Relaxed point defects in BaS (Fm-3m)

Each is one defect in a periodic cell, named by the atoms that it adds and removes. Nearby atoms may have rearranged, and its site needn't be the most stable one. Unless it was free, the lattice is the bulk crystal's, which may come from another functional.

One S vacancy (Ba27S26, charge +2), loosely relaxed in r2SCAN:
53
Lattice="9.6397 0 -9.6397 0 9.6397 -9.6397 9.6397 9.6397 0" pbc="T T T"
S 9.691 9.687 -16.073
S 16.017 16.014 -16.072
Ba 19.265 16.08 -16.073
Ba 16.083 19.26 -16.073
Ba 6.435 6.431 -12.852
S 9.651 6.413 -12.87
S 6.417 9.647 -12.87
Ba 9.634 9.63 -12.853
S 12.854 9.687 -12.908
S 9.69 12.85 -12.908
S 16.018 12.851 -12.909
S 12.854 16.014 -12.908
Ba 12.855 6.44 -12.843
Ba 19.265 12.849 -12.843
Ba 6.443 12.85 -12.843
Ba 12.854 19.261 -12.844
Ba 12.855 12.851 -12.664
Ba 9.634 6.43 -9.654
Ba 6.434 9.631 -9.653
Ba 12.854 9.62 -9.662
Ba 16.084 12.85 -9.663
Ba 9.625 12.85 -9.662
Ba 12.854 16.079 -9.661
S 9.691 3.21 -9.596
S 6.417 6.414 -9.636
S 12.854 6.374 -9.595
S 9.651 9.646 -9.636
S 16.057 9.647 -9.637
S 3.214 9.687 -9.596
S 6.38 12.851 -9.597
S 12.855 12.85 -9.633
S 9.651 16.054 -9.636
S 6.414 3.211 -6.434
Ba 9.446 3.211 -6.433
S 3.215 6.411 -6.432
Ba 6.444 6.44 -6.432
S 9.691 6.374 -6.432
Ba 12.854 6.619 -6.432
Ba 3.214 9.444 -6.432
Ba 9.625 9.621 -6.432
S 12.854 9.649 -6.433
S 6.378 9.687 -6.433
Ba 12.854 12.85 -6.432
Ba 6.624 12.851 -6.433
S 9.654 12.851 -6.432
S 3.214 3.21 -3.233
S 6.417 6.414 -3.23
Ba 9.634 6.431 -3.212
Ba 6.435 9.63 -3.212
S 9.651 9.646 -3.23
Ba 3.215 3.211 -0.201
Ba 6.435 6.431 -0.014
Ba 9.633 9.63 -0.015

One S vacancy (Ba27S26, charge +1, atomic moments summing to 0.2 μB), loosely relaxed in r2SCAN:
53
Lattice="9.6397 0 -9.6397 0 9.6397 -9.6397 9.6397 9.6397 0" pbc="T T T"
S 9.663 9.659 -16.075
S 16.046 16.042 -16.071
Ba 19.272 16.072 -16.073
Ba 16.076 19.268 -16.072
Ba 6.433 6.43 -12.854
S 9.647 6.418 -12.865
Ba 12.855 6.432 -12.851
S 6.423 9.642 -12.864
Ba 9.638 9.634 -12.858
S 12.856 9.659 -12.88
Ba 6.436 12.851 -12.851
S 9.663 12.85 -12.881
S 16.047 12.851 -12.879
Ba 19.273 12.85 -12.852
S 12.856 16.042 -12.881
Ba 12.855 19.268 -12.851
Ba 12.858 12.851 -12.79
Ba 9.636 6.429 -9.651
Ba 12.853 9.628 -9.655
S 12.851 12.85 -9.66
Ba 9.632 12.85 -9.655
Ba 16.075 12.85 -9.654
Ba 12.853 16.072 -9.655
S 9.661 3.21 -9.626
S 6.421 6.418 -9.64
S 12.853 6.403 -9.624
Ba 6.43 9.634 -9.649
S 9.644 9.641 -9.642
S 16.061 9.643 -9.64
S 3.213 9.658 -9.624
S 6.406 12.851 -9.624
S 9.645 16.058 -9.642
S 6.442 3.211 -6.43
Ba 9.571 3.21 -6.436
S 3.215 6.437 -6.432
Ba 6.436 6.432 -6.432
S 9.663 6.402 -6.434
Ba 12.855 6.495 -6.431
Ba 3.214 9.566 -6.432
Ba 9.632 9.628 -6.433
S 12.854 9.623 -6.433
S 6.406 9.659 -6.431
S 9.628 12.85 -6.436
Ba 6.499 12.851 -6.428
Ba 12.854 12.85 -6.433
S 3.218 3.211 -3.206
S 6.424 6.419 -3.224
Ba 9.638 6.426 -3.217
Ba 6.432 9.631 -3.215
S 9.647 9.643 -3.225
Ba 3.211 3.21 -0.076
Ba 6.431 6.426 -0.009
Ba 9.635 9.63 -0.012

One Ba vacancy (Ba26S27, charge -2), relaxed in r2SCAN:
53
Lattice="9.6397 0 -9.6397 0 9.6397 -9.6397 9.6397 9.6397 0" pbc="T T T"
S 12.86 12.857 -16.064
S 16.061 16.059 -16.063
S 9.642 9.639 -15.918
S 9.641 6.408 -12.872
S 6.41 9.639 -12.873
Ba 9.641 9.638 -12.855
S 12.871 9.639 -12.872
Ba 12.847 12.846 -12.85
S 9.641 12.869 -12.872
S 16.061 12.858 -12.861
S 12.861 16.06 -12.861
Ba 6.435 6.432 -12.848
Ba 12.847 6.433 -12.85
Ba 6.435 12.846 -12.849
Ba 6.493 3.147 -9.642
S 9.641 3.363 -9.642
S 6.409 6.409 -9.642
Ba 9.64 6.428 -9.642
S 12.871 6.408 -9.642
S 3.366 9.639 -9.641
Ba 6.43 9.639 -9.642
S 9.641 9.64 -9.641
Ba 12.853 9.639 -9.643
S 15.916 9.639 -9.643
S 6.409 12.869 -9.643
Ba 9.64 12.851 -9.643
S 12.871 12.869 -9.643
S 9.641 15.915 -9.642
Ba 12.788 16.131 -9.643
Ba 6.491 -0.001 -6.492
Ba 9.64 3.147 -6.494
Ba 3.147 9.639 -6.494
Ba 9.64 16.131 -6.494
S 6.421 3.218 -6.423
S 3.221 6.42 -6.424
Ba 6.434 6.432 -6.435
S 9.641 6.409 -6.412
Ba 12.847 6.431 -6.436
S 6.41 9.639 -6.413
Ba 9.64 9.639 -6.429
S 12.871 9.639 -6.412
Ba 6.433 12.845 -6.436
Ba 12.847 12.846 -6.436
S 9.641 12.87 -6.412
S 9.64 9.639 -3.366
S 3.221 3.219 -3.221
S 6.421 6.42 -3.222
Ba 9.641 6.491 -3.15
Ba 6.494 9.639 -3.15
Ba 12.79 9.639 -3.153
Ba 9.641 12.786 -3.151
Ba 3.148 3.147 -0.003
Ba 6.494 6.491 -0.002

One Ba vacancy (Ba26S27, charge -1, atomic moments summing to 0.6 μB), relaxed in r2SCAN:
53
Lattice="9.6397 0 -9.6397 0 9.6397 -9.6397 9.6397 9.6397 0" pbc="T T T"
S 12.859 12.853 -16.064
S 16.06 16.064 -16.062
S 9.636 9.639 -15.915
S 9.642 6.427 -12.874
S 6.425 9.639 -12.857
S 12.859 9.639 -12.86
S 9.643 12.85 -12.873
S 16.062 12.853 -12.86
S 12.861 16.064 -12.863
Ba 9.642 3.186 -12.795
Ba 6.437 6.43 -12.846
Ba 12.847 6.427 -12.85
Ba 9.648 9.639 -12.847
Ba 6.437 12.848 -12.846
Ba 12.848 12.851 -12.849
Ba 9.642 16.091 -12.796
Ba 12.845 9.639 -9.65
Ba 6.488 3.187 -9.641
Ba 12.794 3.187 -9.644
S 9.642 3.356 -9.642
S 6.409 6.428 -9.64
Ba 9.64 6.41 -9.643
S 12.871 6.428 -9.644
S 3.369 9.639 -9.647
Ba 6.437 9.639 -9.635
S 9.641 9.639 -9.641
S 15.912 9.639 -9.637
S 6.41 12.85 -9.64
Ba 9.641 12.868 -9.642
S 12.872 12.85 -9.644
S 9.64 15.922 -9.643
Ba 6.488 16.091 -9.641
Ba 12.793 16.091 -9.644
Ba 9.64 3.187 -6.489
Ba 3.177 9.639 -6.465
Ba 16.098 9.639 -6.46
Ba 9.639 16.091 -6.49
S 6.421 3.214 -6.422
S 3.219 6.425 -6.424
Ba 6.434 6.427 -6.435
S 9.638 6.428 -6.412
Ba 12.844 6.43 -6.439
S 6.422 9.639 -6.424
Ba 9.633 9.639 -6.437
S 12.856 9.639 -6.427
Ba 12.844 12.848 -6.438
Ba 6.434 12.851 -6.435
S 9.639 12.85 -6.411
S 9.645 9.639 -3.37
S 3.221 3.214 -3.223
S 6.422 6.425 -3.22
Ba 6.464 9.639 -3.18
Ba 12.822 9.639 -3.185

S in place of one Ba atom (Ba26S28, charge +2), relaxed in r2SCAN:
54
Lattice="9.6397 0 -9.6397 0 9.6397 -9.6397 9.6397 9.6397 0" pbc="T T T"
Ba 12.975 12.975 -19.268
S 10.058 10.064 -18.862
S 9.745 9.752 -16.821
S 12.843 12.84 -16.085
Ba 12.875 16.081 -16.051
S 16.102 16.099 -16.064
Ba 16.084 12.872 -16.05
Ba 12.975 9.657 -15.95
Ba 9.657 12.975 -15.95
Ba 6.431 6.426 -12.858
S 9.651 6.423 -12.863
S 6.427 9.645 -12.86
S 12.804 9.65 -12.878
S 9.654 12.798 -12.875
Ba 9.633 9.626 -12.763
Ba 12.876 12.872 -12.844
S 16.102 12.858 -12.824
S 12.864 16.1 -12.823
Ba 9.633 6.519 -9.657
Ba 6.53 9.626 -9.657
S 9.597 9.59 -9.696
Ba 12.842 9.633 -9.653
S 6.425 6.424 -9.638
S 12.803 6.408 -9.635
S 15.925 9.659 -9.622
S 6.408 12.799 -9.632
Ba 9.638 12.836 -9.65
S 12.85 12.847 -9.629
Ba 15.991 12.779 -9.634
S 9.661 15.927 -9.624
Ba 12.784 15.985 -9.635
Ba 6.514 16.149 -9.642
S 9.748 2.475 -9.535
S 2.453 9.753 -9.537
S 9.653 6.409 -6.486
Ba 15.988 9.65 -6.502
S 6.407 9.651 -6.485
Ba 9.651 15.987 -6.502
Ba 3.232 3.23 -6.414
S 6.479 3.207 -6.438
Ba 6.432 6.43 -6.415
S 3.206 6.482 -6.441
Ba 9.636 9.634 -6.446
S 12.849 9.656 -6.441
S 9.657 12.85 -6.437
S 9.665 9.66 -3.36
Ba 12.784 9.649 -3.302
Ba 9.652 12.779 -3.297
S 3.209 3.206 -3.164
Ba 6.434 3.227 -3.214
Ba 3.232 6.429 -3.217
S 6.432 6.431 -3.212
Ba 9.645 6.51 -3.134
Ba 6.518 9.641 -3.131

S in place of one Ba atom (Ba26S28, charge -2), relaxed in r2SCAN:
54
Lattice="9.6397 0 -9.6397 0 9.6397 -9.6397 9.6397 9.6397 0" pbc="T T T"
Ba 9.646 12.719 -16.168
S 12.856 12.82 -16.071
S 16.055 16.007 -16.062
Ba 16.139 19.225 -16.143
S 9.634 9.546 -15.864
S 9.639 6.376 -12.859
S 6.408 9.597 -12.879
Ba 9.639 9.613 -12.855
S 12.867 9.599 -12.882
Ba 6.431 12.799 -12.856
S 9.642 12.826 -12.891
Ba 12.852 12.8 -12.86
S 12.864 16.007 -12.871
S 16.078 12.803 -12.849
Ba 16.081 16.027 -12.846
Ba 9.641 16.082 -12.807
Ba 12.784 19.225 -12.787
S 9.607 3.774 -9.68
S 3.423 9.545 -9.653
S 15.875 9.566 -9.653
S 6.427 6.376 -9.648
S 12.856 6.385 -9.648
Ba 9.639 6.64 -9.647
Ba 6.431 9.614 -9.648
Ba 12.853 9.608 -9.65
S 9.643 9.698 -9.643
Ba 3.119 12.718 -9.642
Ba 16.139 12.708 -9.64
S 6.396 12.826 -9.645
S 12.894 12.827 -9.645
Ba 9.642 12.854 -9.646
S 9.639 15.898 -9.648
Ba 6.48 16.083 -9.645
Ba 12.802 16.079 -9.648
S 9.797 1.728 -9.486
Ba 3.126 9.594 -6.521
Ba 9.639 16.078 -6.484
S 6.432 3.17 -6.439
S 3.224 6.369 -6.424
Ba 6.438 6.391 -6.449
S 9.64 6.386 -6.431
Ba 12.84 6.394 -6.448
S 6.405 9.6 -6.419
Ba 9.637 9.607 -6.434
S 12.87 9.603 -6.417
Ba 6.427 12.801 -6.435
S 9.642 12.826 -6.393
Ba 12.853 12.803 -6.434
S 9.633 9.568 -3.412
S 3.208 3.17 -3.215
Ba 3.198 6.391 -3.209
S 6.416 6.364 -3.23
Ba 6.489 9.581 -3.157
Ba 9.647 12.708 -3.148

S in place of one Ba atom (Ba26S28, charge -4), loosely relaxed in r2SCAN:
54
Lattice="9.6397 0 -9.6397 0 9.6397 -9.6397 9.6397 9.6397 0" pbc="T T T"
Ba 16.284 19.275 -16.284
S 12.916 12.839 -16.086
S 16.084 16.006 -16.086
S 9.886 9.399 -15.593
Ba 6.468 6.413 -12.871
S 9.638 6.399 -12.887
S 6.428 9.619 -12.874
S 12.883 9.64 -12.885
Ba 6.464 12.818 -12.883
Ba 12.871 12.814 -12.872
S 16.084 12.84 -12.919
S 9.665 12.855 -12.874
S 12.884 16.039 -12.888
Ba 12.846 6.438 -12.85
Ba 9.658 16.1 -12.822
Ba 12.824 19.265 -12.827
Ba 9.647 9.636 -12.74
S 9.882 3.682 -9.885
S 15.594 9.406 -9.886
S 6.427 6.409 -9.668
Ba 9.646 6.539 -9.65
S 3.387 9.605 -9.68
Ba 6.426 9.622 -9.662
Ba 12.74 9.636 -9.651
S 6.441 12.84 -9.664
Ba 9.658 12.855 -9.662
S 12.871 12.854 -9.667
S 9.676 15.894 -9.679
Ba 12.821 16.099 -9.661
Ba 6.645 2.998 -9.644
S 12.885 6.401 -9.643
S 9.583 9.697 -9.584
S 8.551 1.096 -8.541
Ba 9.643 3.004 -6.64
Ba 6.463 6.4 -6.468
Ba 12.87 6.413 -6.471
Ba 3.18 9.612 -6.5
Ba 6.459 12.823 -6.462
Ba 12.882 12.818 -6.468
Ba 9.67 16.103 -6.498
S 3.256 6.386 -6.445
S 9.666 6.409 -6.429
S 6.441 9.622 -6.445
Ba 9.658 9.622 -6.428
S 12.87 9.619 -6.432
S 9.662 12.84 -6.444
S 6.343 3.296 -6.346
S 9.677 9.605 -3.389
S 3.257 3.203 -3.261
S 6.442 6.386 -3.259
Ba 6.496 9.613 -3.184
Ba 9.671 12.787 -3.181
Ba 3.178 3.147 -0.034
Ba 6.496 6.465 -0.032

S in place of one Ba atom (Ba26S28, charge +1, atomic moments summing to 0.6 μB), loosely relaxed in r2SCAN:
54
Lattice="9.6397 0 -9.6397 0 9.6397 -9.6397 9.6397 9.6397 0" pbc="T T T"
Ba 12.956 12.954 -19.268
S 10.329 10.336 -18.593
S 9.734 9.736 -16.506
S 12.859 12.857 -16.067
S 16.088 16.085 -16.076
Ba 12.953 9.656 -15.972
Ba 9.657 12.951 -15.971
S 9.641 6.402 -12.884
S 6.404 9.636 -12.881
Ba 9.621 9.615 -12.868
S 12.808 9.643 -12.872
S 9.647 12.806 -12.871
Ba 16.061 16.057 -12.866
S 16.089 12.846 -12.837
Ba 12.868 12.863 -12.84
S 12.851 16.085 -12.838
Ba 9.621 6.413 -9.668
S 9.541 9.541 -9.748
Ba 6.424 9.616 -9.665
Ba 12.809 9.626 -9.659
Ba 9.63 12.804 -9.657
S 6.403 6.403 -9.647
S 12.807 6.414 -9.641
S 15.881 9.641 -9.643
S 2.762 9.741 -9.55
S 6.416 12.806 -9.641
S 12.85 12.849 -9.632
Ba 16.016 12.761 -9.641
S 9.643 15.881 -9.644
Ba 12.767 16.009 -9.643
S 9.739 2.795 -9.55
S 9.646 6.413 -6.48
S 6.413 9.642 -6.479
Ba 9.628 9.625 -6.481
Ba 16.012 9.642 -6.521
Ba 9.644 16.01 -6.521
Ba 3.223 3.22 -6.425
S 6.46 3.203 -6.441
Ba 6.425 6.422 -6.427
Ba 12.866 6.444 -6.421
S 3.205 6.458 -6.443
S 12.847 9.652 -6.439
S 9.656 12.848 -6.437
Ba 6.448 12.863 -6.419
S 9.644 9.64 -3.409
Ba 12.766 9.641 -3.277
Ba 9.645 12.76 -3.271
S 3.207 3.203 -3.187
Ba 6.427 3.214 -3.221
Ba 3.22 6.422 -3.222
S 6.422 6.418 -3.225
Ba 9.633 6.5 -3.143
Ba 6.504 9.629 -3.142
Ba 6.505 6.501 -0.014

S in place of one Ba atom (Ba26S28, charge -1, atomic moments summing to 0.6 μB), loosely relaxed in r2SCAN:
54
Lattice="9.6397 0 -9.6397 0 9.6397 -9.6397 9.6397 9.6397 0" pbc="T T T"
S 16.062 16.037 -16.08
Ba 9.668 12.808 -16.021
S 12.887 12.88 -16.038
S 9.613 9.611 -15.927
S 9.631 6.352 -12.853
S 6.399 9.611 -12.89
Ba 9.626 9.602 -12.854
S 12.841 9.618 -12.895
Ba 6.424 12.818 -12.862
S 9.637 12.828 -12.862
Ba 12.848 12.825 -12.851
S 16.071 12.826 -12.856
S 12.847 16.037 -12.866
Ba 16.06 16.045 -12.867
S 9.612 3.317 -9.672
S 6.434 6.35 -9.657
S 12.833 6.378 -9.653
S 3.365 9.605 -9.675
Ba 6.435 9.601 -9.663
S 9.612 9.58 -9.677
Ba 12.824 9.599 -9.665
S 15.875 9.615 -9.667
Ba 15.995 12.742 -9.651
Ba 9.629 12.804 -9.659
S 9.634 15.866 -9.652
Ba 12.776 16.084 -9.654
Ba 9.638 6.474 -9.649
Ba 3.259 12.799 -9.617
S 6.423 12.827 -9.649
S 12.847 12.834 -9.64
S 10.214 1.435 -9.051
S 9.634 6.381 -6.453
Ba 3.148 9.649 -6.501
Ba 9.624 9.599 -6.464
Ba 16.089 9.616 -6.513
Ba 9.634 16.085 -6.511
S 6.438 3.195 -6.447
S 3.208 6.407 -6.44
Ba 6.42 6.41 -6.443
Ba 12.851 6.432 -6.437
S 6.394 9.618 -6.447
S 12.848 9.633 -6.44
Ba 6.434 12.826 -6.439
S 9.646 12.836 -6.441
Ba 12.854 12.828 -6.434
S 9.621 9.618 -3.412
Ba 9.636 12.743 -3.292
S 3.2 3.193 -3.209
Ba 3.205 6.409 -3.228
S 6.414 6.386 -3.234
Ba 9.628 6.475 -3.158
Ba 6.474 9.604 -3.174
Ba 12.775 9.615 -3.198
Ba 6.488 6.473 -0.019

S in place of one Ba atom (Ba26S28, charge -3, atomic moments summing to 0.6 μB), loosely relaxed in r2SCAN:
54
Lattice="9.6397 0 -9.6397 0 9.6397 -9.6397 9.6397 9.6397 0" pbc="T T T"
Ba 9.657 12.739 -16.17
S 12.892 12.841 -16.075
S 16.082 16.041 -16.089
S 9.741 9.437 -15.683
Ba 6.463 6.419 -12.876
S 9.65 6.382 -12.867
S 6.433 9.619 -12.908
S 12.88 9.622 -12.893
Ba 6.45 12.812 -12.871
S 9.658 12.844 -12.861
Ba 12.868 12.813 -12.86
S 16.076 12.832 -12.891
S 12.879 16.03 -12.884
Ba 9.649 9.623 -12.768
Ba 9.654 16.106 -12.805
Ba 12.828 19.254 -12.838
S 9.745 3.626 -9.799
S 15.703 9.461 -9.766
S 6.422 6.386 -9.663
S 12.862 6.374 -9.655
S 3.395 9.592 -9.684
Ba 6.431 9.611 -9.668
Ba 12.775 9.619 -9.659
Ba 3.138 12.744 -9.652
S 6.407 12.828 -9.656
S 12.875 12.837 -9.659
S 9.653 15.881 -9.659
Ba 6.481 16.074 -9.669
Ba 12.809 16.092 -9.66
Ba 9.635 6.538 -9.64
S 9.603 9.673 -9.604
Ba 16.236 12.673 -9.641
Ba 9.647 12.837 -9.65
S 8.987 1.302 -8.819
Ba 6.699 0.052 -6.694
Ba 6.448 6.409 -6.457
Ba 12.878 6.426 -6.465
Ba 3.126 9.614 -6.524
Ba 6.443 12.823 -6.452
Ba 12.873 12.812 -6.46
Ba 9.661 16.069 -6.485
S 6.381 3.255 -6.383
S 3.243 6.389 -6.44
S 9.66 6.404 -6.424
S 6.415 9.619 -6.433
Ba 9.658 9.616 -6.437
S 12.901 9.622 -6.444
S 9.652 12.829 -6.427
S 9.667 9.605 -3.399
S 3.236 3.194 -3.24
Ba 3.208 6.417 -3.216
S 6.433 6.387 -3.249
Ba 6.501 9.608 -3.165
Ba 9.652 12.764 -3.187

Ba in place of one S atom (Ba28S26, charge +2, atomic moments summing to 0.6 μB), relaxed in r2SCAN:
54
Lattice="9.6397 0 -9.6397 0 9.6397 -9.6397 9.6397 9.6397 0" pbc="T T T"
Ba 16.104 16.109 -19.267
Ba 11.687 11.637 -17.271
Ba 6.429 9.629 -16.05
S 9.697 9.728 -16.068
S 16.054 16.057 -16.057
Ba 9.622 6.43 -16.046
Ba 9.62 3.236 -12.854
S 16.055 12.861 -12.86
S 12.861 16.045 -12.873
Ba 12.881 19.257 -12.861
Ba 6.443 6.446 -12.835
S 9.665 6.441 -12.837
Ba 12.859 6.431 -12.845
S 12.897 9.611 -12.782
S 6.448 9.665 -12.844
Ba 9.67 9.666 -12.825
Ba 16.107 9.653 -12.807
Ba 6.431 12.849 -12.844
Ba 12.854 12.837 -12.789
S 9.629 12.895 -12.796
Ba 9.66 16.113 -12.81
Ba 6.427 3.231 -9.65
Ba 3.238 6.42 -9.659
S 12.895 6.49 -9.662
S 12.866 12.871 -9.677
S 6.444 6.439 -9.616
Ba 9.667 6.459 -9.616
Ba 6.483 9.649 -9.633
S 3.282 9.73 -9.553
S 9.666 9.661 -9.622
Ba 12.868 9.662 -9.617
S 16.083 9.67 -9.615
S 6.44 12.882 -9.618
Ba 9.655 12.865 -9.614
S 9.67 16.078 -9.613
S 9.703 3.218 -9.536
Ba 12.788 12.779 -6.5
S 6.279 3.22 -6.414
S 3.202 6.255 -6.425
Ba 6.435 6.435 -6.43
S 9.632 6.485 -6.391
Ba 12.856 6.488 -6.445
S 12.865 9.6 -6.408
S 6.445 9.66 -6.399
Ba 9.656 9.664 -6.418
Ba 6.504 12.873 -6.402
S 9.596 12.874 -6.407
Ba 9.201 3.475 -6.174
Ba 3.45 9.153 -6.155
S 3.205 3.217 -3.385
S 6.431 6.423 -3.221
S 9.673 9.672 -3.203
Ba 3.436 3.47 -0.481
Ba 9.558 9.553 -0.087

Ba in place of one S atom (Ba28S26, charge +4), loosely relaxed in r2SCAN:
54
Lattice="9.6397 0 -9.6397 0 9.6397 -9.6397 9.6397 9.6397 0" pbc="T T T"
Ba 16.116 16.114 -19.257
Ba 11.889 11.883 -17.04
S 9.906 9.901 -16.064
Ba 9.632 6.436 -16.041
Ba 6.435 9.632 -16.041
S 16.054 16.053 -16.045
S 12.885 9.702 -12.869
S 9.7 12.884 -12.872
S 16.05 12.877 -12.871
S 12.876 16.052 -12.868
Ba 9.63 3.24 -12.849
S 9.688 6.442 -12.838
Ba 12.864 6.449 -12.831
Ba 6.463 6.462 -12.819
Ba 3.241 9.63 -12.846
S 6.444 9.685 -12.839
Ba 9.665 9.664 -12.801
Ba 16.116 9.666 -12.806
Ba 6.453 12.864 -12.837
Ba 9.663 16.114 -12.806
Ba 12.883 12.884 -12.659
Ba 6.432 3.24 -9.651
S 12.883 12.881 -9.676
Ba 3.242 6.436 -9.65
S 6.445 6.442 -9.595
S 12.886 6.408 -9.576
Ba 9.664 6.478 -9.617
Ba 12.876 9.642 -9.637
Ba 6.483 9.663 -9.617
S 9.68 9.675 -9.603
S 16.091 9.689 -9.592
S 6.412 12.883 -9.585
Ba 9.645 12.875 -9.638
S 9.692 16.089 -9.591
S 9.906 3.212 -9.381
S 3.219 9.9 -9.383
Ba 12.755 12.751 -6.531
S 6.189 3.213 -6.431
S 3.216 6.186 -6.427
Ba 6.454 6.445 -6.417
S 9.707 6.405 -6.397
Ba 12.887 6.62 -6.396
Ba 9.644 9.641 -6.406
S 12.882 9.606 -6.4
S 6.41 9.702 -6.397
Ba 6.625 12.885 -6.399
S 9.61 12.88 -6.401
Ba 9.023 3.43 -6.209
Ba 3.436 9.023 -6.202
S 3.214 3.215 -3.458
S 6.424 6.428 -3.216
S 9.69 9.688 -3.192
Ba 3.437 3.436 -0.621
Ba 9.581 9.582 -0.061

Ba in place of one S atom (Ba28S26, charge -2), relaxed in r2SCAN:
54
Lattice="9.6397 0 -9.6397 0 9.6397 -9.6397 9.6397 9.6397 0" pbc="T T T"
Ba 9.667 9.662 -19.257
Ba 16.047 16.044 -19.259
Ba 9.638 6.433 -16.068
Ba 6.433 9.634 -16.066
S 9.616 9.616 -16.07
Ba 12.857 12.854 -16.071
S 16.095 16.091 -16.066
S 9.641 6.43 -12.852
S 6.429 9.638 -12.855
Ba 9.664 9.663 -12.877
Ba 16.045 9.663 -12.878
Ba 9.663 16.043 -12.877
Ba 16.045 16.044 -12.879
Ba 9.637 3.212 -12.847
Ba 12.857 6.431 -12.85
Ba 3.216 9.636 -12.849
S 12.858 9.611 -12.826
Ba 6.435 12.854 -12.847
S 9.606 12.854 -12.82
Ba 12.841 12.851 -12.827
S 16.099 12.854 -12.826
S 12.856 16.095 -12.826
S 9.612 3.212 -9.669
S 12.854 6.454 -9.67
S 3.213 9.613 -9.668
S 6.465 12.854 -9.675
Ba 9.636 12.854 -9.651
Ba 16.075 12.852 -9.65
Ba 3.214 6.433 -9.646
S 6.431 6.43 -9.642
Ba 9.666 6.404 -9.617
S 9.64 9.639 -9.641
Ba 12.854 9.635 -9.647
S 16.072 9.636 -9.643
Ba 6.406 9.663 -9.62
S 12.861 12.856 -9.644
S 9.641 16.068 -9.642
Ba 3.215 3.213 -6.425
S 6.434 3.212 -6.433
Ba 9.61 3.216 -6.411
S 3.215 6.428 -6.429
Ba 6.434 6.432 -6.425
S 9.616 6.452 -6.429
Ba 12.854 6.477 -6.429
Ba 3.217 9.59 -6.426
S 6.455 9.615 -6.426
Ba 9.638 9.634 -6.428
S 12.856 9.639 -6.427
Ba 6.461 12.853 -6.441
S 9.636 12.854 -6.424
S 3.211 3.214 -3.207
S 6.429 6.429 -3.213
S 9.639 9.635 -3.212
Ba 3.23 3.215 -0.027

Ba in place of one S atom (Ba28S26, charge +3, atomic moments summing to 0.2 μB), relaxed in r2SCAN:
54
Lattice="9.6397 0 -9.6397 0 9.6397 -9.6397 9.6397 9.6397 0" pbc="T T T"
Ba 16.107 16.105 -19.258
Ba 11.644 11.641 -17.277
S 16.062 16.06 -16.053
S 9.765 9.766 -16.041
Ba 19.261 16.058 -16.044
Ba 16.057 19.26 -16.044
S 16.062 12.865 -12.858
Ba 19.261 12.875 -12.865
S 12.867 16.06 -12.858
Ba 12.876 19.26 -12.863
Ba 6.448 6.447 -12.832
S 9.669 6.439 -12.84
Ba 12.849 6.438 -12.84
S 6.441 9.666 -12.839
Ba 9.653 9.652 -12.797
S 12.878 9.656 -12.828
Ba 16.108 9.659 -12.812
Ba 6.438 12.848 -12.842
S 9.657 12.876 -12.832
Ba 12.876 12.874 -12.77
Ba 9.662 16.105 -12.813
S 12.869 12.871 -9.686
Ba 16.055 12.875 -9.659
Ba 12.876 16.058 -9.659
S 6.44 6.439 -9.611
S 12.875 6.446 -9.617
Ba 9.651 6.482 -9.629
Ba 6.483 9.652 -9.627
S 9.664 9.663 -9.616
Ba 12.864 9.657 -9.622
S 16.076 9.668 -9.61
S 6.448 12.876 -9.623
Ba 9.658 12.864 -9.622
S 9.67 16.077 -9.61
S 9.766 3.239 -9.514
S 3.239 9.766 -9.515
Ba 12.766 12.769 -6.514
S 6.241 3.213 -6.423
S 3.215 6.246 -6.425
Ba 6.44 6.438 -6.431
S 9.663 6.446 -6.405
Ba 12.876 6.51 -6.404
S 12.871 9.594 -6.408
S 6.453 9.657 -6.403
Ba 9.658 9.657 -6.416
Ba 6.511 12.874 -6.404
S 9.594 12.871 -6.411
Ba 9.105 3.476 -6.165
Ba 3.484 9.111 -6.157
S 3.217 3.213 -3.4
S 6.421 6.422 -3.219
S 9.67 9.668 -3.204
Ba 3.477 3.477 -0.535
Ba 9.532 9.535 -0.108

Ba in place of one S atom (Ba28S26, charge +1, atomic moments summing to 0.3 μB), relaxed in r2SCAN:
54
Lattice="9.6397 0 -9.6397 0 9.6397 -9.6397 9.6397 9.6397 0" pbc="T T T"
Ba 16.106 16.108 -19.263
Ba 11.541 11.51 -17.382
S 16.047 16.049 -16.056
Ba 9.63 6.421 -16.046
Ba 6.428 9.628 -16.046
S 9.651 9.625 -16.048
Ba 9.634 3.24 -12.852
Ba 3.235 9.627 -12.852
S 16.055 12.859 -12.865
S 12.863 16.048 -12.873
Ba 6.445 6.446 -12.835
S 9.661 6.446 -12.835
Ba 12.854 6.432 -12.845
S 12.909 9.617 -12.765
S 6.446 9.666 -12.834
Ba 9.674 9.672 -12.835
Ba 16.114 9.656 -12.806
Ba 12.847 12.842 -12.824
Ba 6.436 12.862 -12.844
S 9.623 12.906 -12.776
Ba 9.657 16.109 -12.814
S 12.894 6.505 -9.65
S 6.502 12.905 -9.656
S 12.868 12.866 -9.669
Ba 6.429 3.24 -9.645
S 9.674 3.276 -9.606
Ba 3.235 6.42 -9.65
S 6.445 6.446 -9.619
Ba 9.659 6.469 -9.62
S 3.235 9.623 -9.627
Ba 6.446 9.672 -9.606
S 9.653 9.662 -9.629
Ba 12.861 9.672 -9.609
S 16.072 9.67 -9.615
Ba 9.669 12.864 -9.61
S 9.662 16.068 -9.619
Ba 12.809 12.809 -6.472
S 6.311 3.214 -6.412
S 3.222 6.301 -6.417
Ba 6.435 6.433 -6.428
S 9.631 6.505 -6.385
Ba 12.85 6.481 -6.431
S 6.514 9.619 -6.373
S 12.872 9.62 -6.408
Ba 9.67 9.673 -6.42
Ba 6.457 12.844 -6.433
S 9.612 12.866 -6.412
Ba 9.278 3.48 -6.167
Ba 3.489 9.276 -6.148
S 3.227 3.214 -3.33
S 6.431 6.436 -3.21
S 9.666 9.669 -3.209
Ba 3.47 3.483 -0.365
Ba 9.53 9.528 -0.112
